Relaxed structures from a DFT study of Si on C's site at the intrinsic stacking fault on (111) in SiC (F-43m)

They can include metastable forms, forms that only their symmetry keeps from distorting, and reference structures, such as a clean host or a free molecule. Many lattices were held, and may come from another functional. Learned potentials proposed many of the starting structures, and made any amorphous part.

A periodic cell with the fault and a point defect at one site (131 C and 133 Si atoms), relaxed in r2SCAN:
264
Lattice="9.2362 -5.3325 0 0 10.6651 0 0 0 27.6685" pbc="T T T"
Si 4.62 -2.667 0.002
Si 7.7 -2.668 0.006
Si 0.001 0 0.002
Si 3.079 0 0.002
Si 6.159 -0.001 0.001
Si 1.54 2.666 0.002
Si 4.616 2.665 0.006
Si 7.696 2.666 0.002
Si 0.001 5.334 0.001
Si 3.079 5.334 0.002
Si 6.157 5.332 0.001
Si 1.54 8.002 0.006
C 4.619 -2.667 1.886
C 7.699 -2.667 1.889
C 0.001 0 1.887
C 3.079 0 1.887
C 6.158 0 1.886
C 1.54 2.666 1.887
C 4.617 2.666 1.889
C 7.697 2.666 1.886
C 0 5.333 1.886
C 3.079 5.333 1.886
C 6.157 5.333 1.886
C 1.54 8 1.889
Si 6.158 -3.555 2.511
Si 1.54 -0.888 2.512
Si 4.619 -0.889 2.51
Si 7.698 -0.889 2.511
Si 0.001 1.777 2.513
Si 3.079 1.777 2.512
Si 6.158 1.777 2.511
Si 1.54 4.444 2.511
Si 4.618 4.444 2.511
Si 7.697 4.444 2.51
Si 0 7.111 2.511
Si 3.079 7.11 2.511
C 6.158 -3.555 4.395
C 1.54 -0.888 4.396
C 4.618 -0.889 4.394
C 7.697 -0.889 4.395
C 0.001 1.777 4.396
C 3.078 1.777 4.396
C 6.158 1.777 4.395
C 1.54 4.444 4.394
C 4.618 4.444 4.395
C 7.697 4.444 4.394
C 0 7.11 4.395
C 3.079 7.11 4.395
Si 7.697 -4.444 5.02
Si 3.079 -1.778 5.02
Si 6.158 -1.778 5.019
Si 1.54 0.889 5.021
Si 4.618 0.889 5.02
Si 7.697 0.889 5.019
Si 0 3.555 5.02
Si 3.079 3.555 5.02
Si 6.158 3.555 5.019
Si 1.54 6.221 5.02
Si 4.618 6.221 5.019
Si 0 8.888 5.02
C 7.697 -4.444 6.903
C 3.079 -1.778 6.903
C 6.157 -1.778 6.903
C 1.539 0.888 6.904
C 4.618 0.889 6.903
C 7.697 0.888 6.902
C 0 3.555 6.903
C 3.079 3.555 6.903
C 6.158 3.555 6.903
C 1.539 6.221 6.903
C 4.618 6.221 6.902
C 0 8.887 6.903
Si 4.618 -2.667 7.527
Si 7.697 -2.666 7.528
Si 0 0 7.528
Si 3.079 0 7.528
Si 6.158 0 7.527
Si 1.539 2.666 7.528
Si 4.618 2.666 7.528
Si 7.697 2.666 7.527
Si 0 5.332 7.527
Si 3.079 5.332 7.527
Si 6.158 5.333 7.527
Si 1.539 7.998 7.528
C 7.696 -2.666 9.412
C 0 -0.001 9.412
C 3.079 -0.001 9.412
C 6.157 0 9.41
C 9.235 -0.001 9.41
C 1.539 2.666 9.412
C 4.618 2.666 9.412
C 7.697 2.665 9.41
C 3.079 5.331 9.41
C 6.157 5.333 9.41
C 1.539 7.998 9.412
C 4.617 7.998 9.41
Si 6.156 -3.555 10.035
Si 4.619 -0.89 10.034
Si 7.695 -0.889 10.036
Si -0.001 1.777 10.036
Si 3.079 1.777 10.036
Si 6.159 1.778 10.035
Si 1.539 4.444 10.034
Si 4.619 4.444 10.035
Si 7.696 4.443 10.034
Si 0 7.108 10.036
Si 3.079 7.108 10.035
Si 1.539 9.775 10.036
C 9.234 -3.555 11.92
C 4.62 -0.891 11.915
C 7.694 -0.888 11.918
C 3.08 1.778 11.92
C 6.159 1.778 11.918
C 1.539 4.446 11.915
C 4.62 4.444 11.918
C 7.694 4.442 11.915
C -0.001 7.107 11.918
C 3.078 7.107 11.918
C 6.155 7.11 11.918
C 1.539 9.774 11.92
Si 1.539 0.888 12.547
Si 4.623 0.885 12.543
Si -0.001 3.56 12.544
Si 3.079 3.56 12.543
Si 9.231 3.551 12.543
Si 7.691 6.218 12.543
Si 3.083 8.884 12.543
Si 6.158 -1.779 12.552
Si 7.696 0.888 12.552
Si 6.156 3.554 12.552
Si 1.539 6.221 12.552
Si 4.618 6.22 12.552
C 6.158 -1.779 14.443
C 9.234 -1.766 14.427
C 1.539 0.888 14.438
C 4.629 0.883 14.427
C 7.696 0.888 14.443
C 9.226 3.547 14.427
C 3.08 3.566 14.427
C 6.156 3.554 14.443
C 1.539 6.221 14.443
C 4.617 6.22 14.443
C 7.685 6.216 14.427
C 3.088 8.879 14.427
Si 9.212 -3.542 15.033
Si 3.102 1.79 15.033
Si 1.539 9.748 15.033
Si 4.618 -0.89 15.071
Si 7.695 -0.887 15.074
Si 6.16 1.777 15.075
Si 9.234 1.774 15.074
Si 1.539 4.444 15.071
Si 4.619 4.445 15.075
Si 7.696 4.443 15.071
Si 3.08 7.107 15.074
Si 6.154 7.109 15.074
C 9.197 -3.533 16.905
C 3.117 1.799 16.905
C 1.539 9.732 16.905
C 4.618 -0.89 16.967
C 7.694 -0.887 16.967
C 6.161 1.777 16.967
C 9.235 1.774 16.967
C 1.539 4.444 16.967
C 4.62 4.446 16.967
C 7.696 4.443 16.967
C 3.08 7.106 16.967
C 6.154 7.11 16.967
Si 1.539 0.888 17.333
Si 6.159 -1.779 17.599
Si 9.235 -1.772 17.594
Si 4.624 0.886 17.594
Si 7.697 0.888 17.598
Si 3.08 3.561 17.594
Si 6.155 3.553 17.599
Si 9.231 3.55 17.594
Si 1.539 6.223 17.599
Si 4.618 6.221 17.598
Si 7.69 6.218 17.594
Si 3.083 8.883 17.594
C 6.164 -1.782 19.488
C 9.202 -1.714 19.489
Si 1.54 0.888 19.483
C 4.692 0.886 19.489
C 7.697 0.888 19.487
C 9.198 3.492 19.489
C 3.113 3.619 19.489
C 6.151 3.551 19.488
C 1.54 6.228 19.488
C 4.618 6.221 19.487
C 7.624 6.219 19.489
C 3.117 8.825 19.489
Si 7.697 -2.667 20.122
Si 6.196 -0.009 20.12
Si 9.225 0.036 20.12
Si 7.671 2.637 20.12
Si 4.618 2.666 20.122
Si 6.12 5.323 20.12
Si 3.091 5.369 20.12
Si 1.539 7.999 20.122
Si 4.645 7.969 20.12
Si 3.287 -0.121 20.21
Si 1.539 2.905 20.21
Si 9.028 5.212 20.21
C 4.629 -2.671 22.015
C 7.701 -2.669 22.01
C 6.166 -0.007 22.015
C 4.615 2.664 22.01
C 7.687 2.662 22.015
C 0.002 5.343 22.015
C 3.077 5.343 22.015
C 6.149 5.325 22.015
C 1.54 8.003 22.01
C 3.119 -0.023 22.078
C 1.54 2.712 22.077
C 9.197 5.309 22.077
Si 9.233 -3.553 22.65
Si 7.705 -0.89 22.643
Si 3.083 1.779 22.65
Si 6.153 1.77 22.642
Si 9.233 1.784 22.643
Si 4.61 4.443 22.643
Si 3.082 7.117 22.643
Si 6.162 7.103 22.642
Si 1.539 9.772 22.65
Si 4.645 -0.905 22.68
Si 7.67 4.428 22.68
Si 1.54 4.474 22.68
C 6.161 -3.558 24.53
C 1.54 -0.89 24.536
C 7.702 -0.891 24.53
C 0 1.778 24.536
C 3.08 1.778 24.536
C 6.154 1.774 24.53
C 4.614 4.442 24.53
C 0 7.114 24.53
C 3.08 7.114 24.53
C 4.634 -0.898 24.555
C 7.682 4.435 24.554
C 1.54 4.461 24.555
Si 3.082 -1.777 25.163
Si 6.168 -1.784 25.168
Si 1.54 0.889 25.159
Si 4.619 0.886 25.163
Si 7.697 0.889 25.155
Si 6.148 3.549 25.168
Si 0.002 3.557 25.163
Si 3.077 3.557 25.163
Si 9.234 3.555 25.163
Si 1.54 6.233 25.168
Si 4.619 6.221 25.155
Si 7.696 6.218 25.163
C 7.697 -4.444 27.047
C 3.08 -1.778 27.047
C 6.163 -1.781 27.05
C 1.54 0.889 27.045
C 4.619 0.888 27.047
C 7.697 0.889 27.041
C 0.001 3.555 27.047
C 3.079 3.555 27.047
C 6.153 3.552 27.05
C 1.54 6.227 27.05
C 4.619 6.221 27.041
C 0 8.888 27.047

A periodic cell with the fault and a point defect at one site (131 C and 133 Si atoms), relaxed in r2SCAN:
264
Lattice="9.2362 -5.3325 0 0 10.6651 0 0 0 27.6685" pbc="T T T"
Si 4.618 2.667 -0.003
Si 3.288 -0.12 0.084
Si 1.539 2.908 0.083
Si 9.027 5.212 0.083
C 4.628 -2.67 1.89
C 7.7 -2.668 1.885
C 6.166 -0.006 1.89
C 4.615 2.665 1.886
C 7.687 2.663 1.89
C 0.002 5.343 1.89
C 3.077 5.343 1.89
C 6.149 5.326 1.89
C 1.539 8.003 1.885
C 3.118 -0.023 1.952
C 1.539 2.712 1.952
C 9.197 5.31 1.952
Si 9.232 -3.553 2.524
Si 7.705 -0.889 2.517
Si 3.083 1.78 2.524
Si 6.153 1.771 2.517
Si 9.233 1.785 2.517
Si 4.611 4.444 2.517
Si 3.082 7.117 2.517
Si 6.162 7.104 2.517
Si 1.539 9.772 2.524
Si 4.645 -0.904 2.555
Si 7.67 4.429 2.554
Si 1.539 4.475 2.554
C 6.161 -3.558 4.405
C 1.54 -0.889 4.41
C 4.633 -0.897 4.429
C 7.701 -0.89 4.405
C -0.001 1.778 4.41
C 3.08 1.778 4.41
C 6.154 1.775 4.405
C 4.614 4.442 4.405
C 7.682 4.435 4.429
C 1.54 4.461 4.429
C -0.001 7.114 4.405
C 3.08 7.114 4.405
Si 3.082 -1.777 5.037
Si 6.168 -1.783 5.042
Si 1.54 0.889 5.033
Si 4.619 0.886 5.037
Si 7.697 0.889 5.03
Si 6.148 3.549 5.042
Si 0.002 3.557 5.037
Si 3.077 3.557 5.037
Si 9.234 3.556 5.037
Si 1.54 6.233 5.042
Si 4.618 6.221 5.03
Si 7.696 6.219 5.037
C 7.697 -4.444 6.921
C 3.079 -1.778 6.921
C 6.163 -1.781 6.923
C 1.54 0.889 6.918
C 4.619 0.888 6.921
C 7.697 0.889 6.915
C 0 3.555 6.921
C 3.079 3.555 6.921
C 6.153 3.552 6.923
C 1.54 6.227 6.923
C 4.618 6.221 6.915
C 0 8.887 6.921
Si 4.62 -2.667 7.544
Si 7.699 -2.668 7.548
Si 0 0 7.544
Si 3.079 0 7.545
Si 6.159 -0.001 7.544
Si 1.54 2.666 7.544
Si 4.616 2.665 7.548
Si 7.696 2.666 7.544
Si 0 5.334 7.544
Si 3.079 5.334 7.544
Si 6.156 5.331 7.544
Si 1.54 8.001 7.548
C 4.619 -2.667 9.427
C 7.698 -2.667 9.43
C 0 0 9.428
C 3.079 0 9.428
C 6.158 0 9.427
C 1.539 2.666 9.428
C 4.617 2.665 9.43
C 7.697 2.666 9.427
C 0 5.333 9.427
C 3.079 5.333 9.427
C 6.157 5.332 9.427
C 1.54 8 9.43
Si 6.158 -3.556 10.053
Si 1.54 -0.888 10.053
Si 4.619 -0.889 10.052
Si 7.697 -0.889 10.053
Si 0.001 1.777 10.053
Si 3.078 1.777 10.053
Si 6.157 1.777 10.053
Si 1.54 4.444 10.052
Si 4.618 4.444 10.052
Si 7.697 4.443 10.052
Si 0 7.11 10.053
Si 3.079 7.11 10.053
C 6.157 -3.555 11.935
C 1.539 -0.888 11.936
C 4.618 -0.889 11.935
C 7.697 -0.889 11.935
C 0 1.777 11.936
C 3.078 1.777 11.936
C 6.158 1.777 11.935
C 1.539 4.444 11.935
C 4.618 4.444 11.935
C 7.697 4.444 11.935
C 0 7.11 11.936
C 3.079 7.11 11.935
Si 7.697 -4.444 12.565
Si 3.079 -1.778 12.565
Si 6.158 -1.778 12.565
Si 1.539 0.889 12.566
Si 4.618 0.889 12.565
Si 7.697 0.889 12.565
Si 0 3.555 12.565
Si 3.079 3.555 12.565
Si 6.157 3.555 12.565
Si 1.54 6.221 12.565
Si 4.618 6.221 12.565
Si 0 8.887 12.565
C 7.696 -4.443 14.452
C 3.078 -1.778 14.452
C 6.157 -1.777 14.452
C 1.539 0.889 14.453
C 4.618 0.889 14.452
C 7.697 0.889 14.453
C -0.001 3.555 14.452
C 3.079 3.555 14.452
C 6.157 3.555 14.453
C 1.539 6.221 14.453
C 4.618 6.221 14.453
C 0 8.887 14.452
Si 6.157 -3.555 15.081
Si 1.539 -0.889 15.081
Si 4.618 -0.888 15.08
Si 7.696 -0.888 15.081
Si 0 1.778 15.081
Si 3.079 1.778 15.081
Si 6.158 1.778 15.081
Si 1.539 4.443 15.08
Si 4.618 4.444 15.081
Si 7.697 4.444 15.08
Si 0 7.11 15.081
Si 3.079 7.11 15.081
C 6.156 -3.554 16.969
C 1.539 -0.889 16.969
C 4.617 -0.888 16.967
C 7.696 -0.888 16.969
C -0.001 1.778 16.968
C 3.079 1.778 16.968
C 6.158 1.778 16.969
C 1.539 4.443 16.966
C 4.619 4.444 16.969
C 7.698 4.445 16.967
C 0 7.109 16.969
C 3.078 7.109 16.969
Si 7.696 -4.443 17.592
Si 3.079 -1.778 17.592
Si 6.154 -1.776 17.591
Si 1.539 0.889 17.592
Si 4.618 0.889 17.592
Si 7.697 0.889 17.595
Si -0.001 3.556 17.592
Si 3.079 3.556 17.592
Si 6.16 3.557 17.591
Si 1.539 6.218 17.591
Si 4.618 6.222 17.595
Si 0 8.887 17.592
C 7.695 -4.442 19.474
C 6.151 -1.773 19.473
C 9.234 -1.777 19.474
C 1.539 0.889 19.474
C 4.619 0.891 19.474
C 7.696 0.889 19.48
C 3.08 3.556 19.474
C 6.163 3.559 19.473
C 1.539 6.215 19.472
C 4.618 6.222 19.48
C 0 8.886 19.474
C 3.078 8.886 19.474
Si 4.616 -2.665 20.105
Si 7.688 -2.661 20.093
Si 3.08 0 20.097
Si 6.155 0.002 20.105
Si 1.539 2.669 20.097
Si 4.626 2.672 20.093
Si 7.699 2.667 20.105
Si -0.001 5.331 20.105
Si 3.079 5.331 20.105
Si 6.159 5.335 20.105
Si 9.234 5.332 20.097
Si 1.539 7.99 20.093
C 4.614 -2.665 21.992
C 7.68 -2.656 21.969
C 3.08 0 21.98
C 6.154 0.004 21.993
C 9.235 -0.003 21.993
C 1.539 2.669 21.98
C 4.635 2.677 21.969
C 7.701 2.668 21.993
C 3.08 5.329 21.992
C 6.16 5.336 21.993
C 9.235 5.332 21.98
C 1.539 7.98 21.969
Si 6.154 -3.551 22.618
Si 9.213 -3.541 22.579
Si 4.616 -0.887 22.62
Si 7.692 -0.887 22.618
Si 3.102 1.792 22.579
Si 6.161 1.782 22.618
Si 1.539 4.442 22.62
Si 4.623 4.446 22.618
Si 7.698 4.445 22.62
Si 0.001 7.106 22.618
Si 3.077 7.106 22.618
Si 1.539 9.75 22.579
C 9.196 -3.531 24.445
C 3.118 1.801 24.445
C 1.539 9.731 24.445
C 6.154 -3.552 24.507
C 4.617 -0.888 24.511
C 7.692 -0.886 24.507
C 6.161 1.781 24.507
C 1.539 4.444 24.511
C 4.622 4.446 24.508
C 7.697 4.445 24.511
C 0 7.106 24.508
C 3.078 7.106 24.507
Si 1.539 0.889 24.878
Si 6.158 -1.777 25.142
Si 9.234 -1.77 25.136
Si 4.625 0.888 25.135
Si 7.697 0.889 25.139
Si 3.081 3.563 25.136
Si 6.157 3.555 25.142
Si 9.231 3.55 25.135
Si 1.539 6.223 25.142
Si 4.618 6.222 25.139
Si 7.689 6.22 25.136
Si 3.083 8.883 25.135
C 6.163 -1.78 27.033
C 9.201 -1.713 27.032
Si 1.54 0.889 27.028
C 4.692 0.888 27.032
C 7.697 0.889 27.03
C 9.198 3.493 27.032
C 3.114 3.62 27.032
C 6.152 3.552 27.033
C 1.539 6.229 27.033
C 4.618 6.222 27.03
C 7.624 6.22 27.032
C 3.117 8.825 27.032
Si 7.697 -2.666 27.666
Si 6.196 -0.008 27.663
Si 9.224 0.037 27.663
Si 7.671 2.638 27.663
Si 6.119 5.325 27.663
Si 3.091 5.37 27.663
Si 1.539 7.999 27.666
Si 4.644 7.97 27.663

A periodic cell with the fault and a point defect at one site (131 C and 133 Si atoms), relaxed in r2SCAN:
264
Lattice="9.2362 -5.3325 0 0 10.6651 0 0 0 27.6685" pbc="T T T"
C 4.625 -2.669 1.879
C 7.662 -2.602 1.878
Si 0.001 0 1.873
C 3.153 -0.001 1.878
C 6.159 0 1.876
C 7.659 2.604 1.878
C 1.575 2.731 1.878
C 4.613 2.663 1.879
C 0.001 5.34 1.879
C 3.08 5.333 1.876
C 6.085 5.331 1.878
C 1.578 7.936 1.878
Si 6.158 -3.555 2.512
Si 4.658 -0.897 2.509
Si 7.686 -0.851 2.509
Si 6.132 1.749 2.509
Si 3.08 1.778 2.512
Si 4.581 4.436 2.509
Si 1.552 4.482 2.509
Si 0.001 7.11 2.512
Si 3.106 7.081 2.509
Si 1.749 -1.009 2.598
Si 0.001 2.019 2.598
Si 7.489 4.324 2.598
C 6.162 -3.557 4.399
C 4.628 -0.895 4.404
C 7.699 -0.877 4.404
C 3.076 1.776 4.399
C 6.148 1.774 4.404
C 4.61 4.437 4.404
C 1.539 4.455 4.403
C 0.001 7.114 4.399
C 3.09 7.106 4.403
C 1.58 -0.911 4.466
C 0.001 1.823 4.466
C 7.658 4.421 4.466
Si 7.694 -4.441 5.038
Si 6.166 -1.778 5.031
Si 1.544 0.891 5.038
Si 4.614 0.882 5.031
Si 7.694 0.896 5.031
Si 3.071 3.555 5.031
Si 1.544 6.229 5.031
Si 4.623 6.215 5.031
Si 0.001 8.883 5.038
Si 3.106 -1.793 5.068
Si 6.131 3.54 5.068
Si 0.001 3.586 5.068
C 7.697 -4.444 6.924
C 3.095 -1.786 6.942
C 6.163 -1.779 6.918
C 1.541 0.889 6.924
C 4.615 0.886 6.918
C 7.697 0.893 6.918
C 6.143 3.546 6.942
C 0.001 3.572 6.942
C 3.075 3.553 6.918
C 1.541 6.226 6.918
C 4.622 6.218 6.918
C 0.001 8.887 6.924
Si 0.001 0 7.547
Si 6.158 0 7.543
Si 3.079 5.332 7.543
Si 4.629 -2.672 7.555
Si 7.7 -2.664 7.551
Si 3.08 -0.003 7.551
Si 1.538 2.668 7.551
Si 4.609 2.66 7.555
Si 7.695 2.667 7.551
Si 0.001 5.344 7.555
Si 6.157 5.33 7.551
Si 1.543 7.999 7.551
C 4.624 -2.67 9.437
C 7.698 -2.666 9.434
C 0.001 -0.001 9.432
C 3.079 -0.001 9.434
C 6.158 -0.001 9.429
C 1.54 2.666 9.434
C 4.613 2.663 9.437
C 7.697 2.666 9.434
C 0.001 5.338 9.437
C 3.079 5.332 9.429
C 6.158 5.331 9.434
C 1.54 7.998 9.434
Si 6.16 -3.557 10.061
Si 1.54 -0.889 10.058
Si 4.62 -0.89 10.057
Si 7.698 -0.888 10.057
Si 0.001 1.777 10.058
Si 3.077 1.776 10.061
Si 6.157 1.776 10.057
Si 1.54 4.445 10.057
Si 4.617 4.442 10.057
Si 7.698 4.443 10.058
Si 0.001 7.112 10.061
Si 3.081 7.109 10.057
C 6.159 -3.557 11.942
C 1.54 -0.89 11.941
C 4.619 -0.89 11.94
C 7.697 -0.889 11.94
C 0 1.776 11.941
C 3.078 1.776 11.942
C 6.157 1.776 11.94
C 1.54 4.443 11.94
C 4.618 4.442 11.94
C 7.697 4.443 11.941
C 0 7.11 11.942
C 3.08 7.109 11.94
Si 7.698 -4.445 12.571
Si 3.079 -1.779 12.569
Si 6.158 -1.779 12.57
Si 1.539 0.888 12.571
Si 4.618 0.887 12.57
Si 7.697 0.888 12.57
Si 0 3.554 12.569
Si 3.079 3.554 12.57
Si 6.158 3.554 12.569
Si 1.54 6.221 12.57
Si 4.619 6.22 12.57
Si 0 8.887 12.571
C 3.079 -1.779 14.457
C 6.158 -1.779 14.458
C 1.54 0.888 14.458
C 4.618 0.887 14.458
C 7.697 0.888 14.458
C 0 3.554 14.457
C 3.079 3.554 14.458
C 6.158 3.554 14.457
C 1.54 6.22 14.458
C 4.618 6.22 14.458
C 7.697 6.22 14.458
C 0 8.887 14.458
Si 6.158 -3.556 15.086
Si 1.54 -0.89 15.086
Si 4.619 -0.89 15.086
Si 7.697 -0.89 15.086
Si 0 1.776 15.086
Si 3.079 1.776 15.086
Si 6.158 1.776 15.086
Si 1.54 4.443 15.086
Si 4.618 4.443 15.086
Si 7.697 4.443 15.086
Si 0 7.109 15.086
Si 3.079 7.109 15.086
C 6.158 -3.556 16.974
C 1.539 -0.889 16.974
C 4.618 -0.889 16.974
C 7.697 -0.89 16.974
C 0 1.776 16.974
C 3.079 1.777 16.974
C 6.158 1.777 16.974
C 1.54 4.443 16.974
C 4.619 4.443 16.974
C 7.697 4.443 16.974
C 0 7.109 16.974
C 3.079 7.109 16.974
Si 7.697 -4.445 17.598
Si 3.079 -1.778 17.597
Si 6.158 -1.778 17.598
Si 1.54 0.888 17.598
Si 4.619 0.888 17.598
Si 7.697 0.887 17.598
Si 0 3.554 17.597
Si 3.079 3.554 17.598
Si 6.158 3.554 17.597
Si 1.54 6.22 17.598
Si 4.618 6.221 17.598
Si 0 8.887 17.598
C 7.697 -4.444 19.48
C 3.078 -1.777 19.479
C 6.157 -1.777 19.481
C 1.54 0.889 19.48
C 4.62 0.889 19.481
C 7.697 0.887 19.481
C 0 3.553 19.479
C 3.08 3.555 19.481
C 6.159 3.555 19.479
C 1.54 6.22 19.481
C 4.618 6.222 19.481
C 0 8.887 19.48
Si 4.616 -2.665 20.105
Si 7.697 -2.666 20.105
Si 0.001 0 20.105
Si 3.08 0 20.105
Si 6.158 0 20.109
Si 1.54 2.666 20.105
Si 4.622 2.668 20.105
Si 7.697 2.665 20.105
Si 0 5.329 20.105
Si 3.079 5.332 20.109
Si 6.157 5.332 20.105
Si 1.54 7.998 20.105
C 4.612 -2.663 21.987
C 7.695 -2.666 21.988
C 0.001 0 21.988
C 3.081 0.002 21.989
C 6.158 0 21.995
C 1.542 2.667 21.989
C 4.625 2.67 21.987
C 7.698 2.664 21.989
C 0.001 5.325 21.987
C 3.079 5.333 21.995
C 6.157 5.334 21.988
C 1.539 7.997 21.989
Si 6.15 -3.55 22.607
Si 1.541 -0.89 22.611
Si 4.617 -0.887 22.62
Si 7.697 -0.891 22.619
Si 0.001 1.779 22.611
Si 3.088 1.782 22.607
Si 6.16 1.778 22.62
Si 1.54 4.442 22.619
Si 4.62 4.445 22.619
Si 7.696 4.443 22.611
Si 0.001 7.101 22.607
Si 3.077 7.111 22.62
C 6.141 -3.545 24.483
C 1.542 -0.889 24.495
C 4.616 -0.886 24.507
C 7.696 -0.892 24.507
C 0.001 1.78 24.495
C 3.097 1.788 24.483
C 6.162 1.779 24.507
C 1.541 4.44 24.507
C 4.622 4.447 24.507
C 7.696 4.443 24.495
C 0.001 7.09 24.483
C 3.076 7.111 24.507
Si 7.674 -4.43 25.093
Si 3.078 -1.776 25.135
Si 6.154 -1.776 25.133
Si 1.564 0.903 25.093
Si 4.623 0.892 25.133
Si 7.698 0.884 25.133
Si 0.001 3.553 25.134
Si 3.084 3.557 25.133
Si 6.16 3.556 25.134
Si 1.539 6.217 25.133
Si 4.615 6.225 25.133
Si 0.001 8.861 25.093
C 7.657 -4.42 26.959
C 3.079 -1.777 27.026
C 6.154 -1.775 27.023
C 1.58 0.912 26.959
C 4.623 0.892 27.023
C 7.698 0.885 27.023
C 0.001 3.555 27.026
C 3.084 3.557 27.022
C 6.158 3.556 27.026
C 1.539 6.217 27.023
C 4.615 6.225 27.023
C 0.001 8.842 26.959
Si 0.001 0.001 27.391
Si 4.62 -2.666 27.657
Si 7.695 -2.659 27.651
Si 3.087 -0.001 27.65
Si 6.158 0.001 27.654
Si 1.542 2.674 27.65
Si 4.618 2.666 27.657
Si 7.693 2.661 27.651
Si 0.001 5.334 27.657
Si 3.079 5.333 27.654
Si 6.151 5.332 27.65
Si 1.545 7.994 27.65
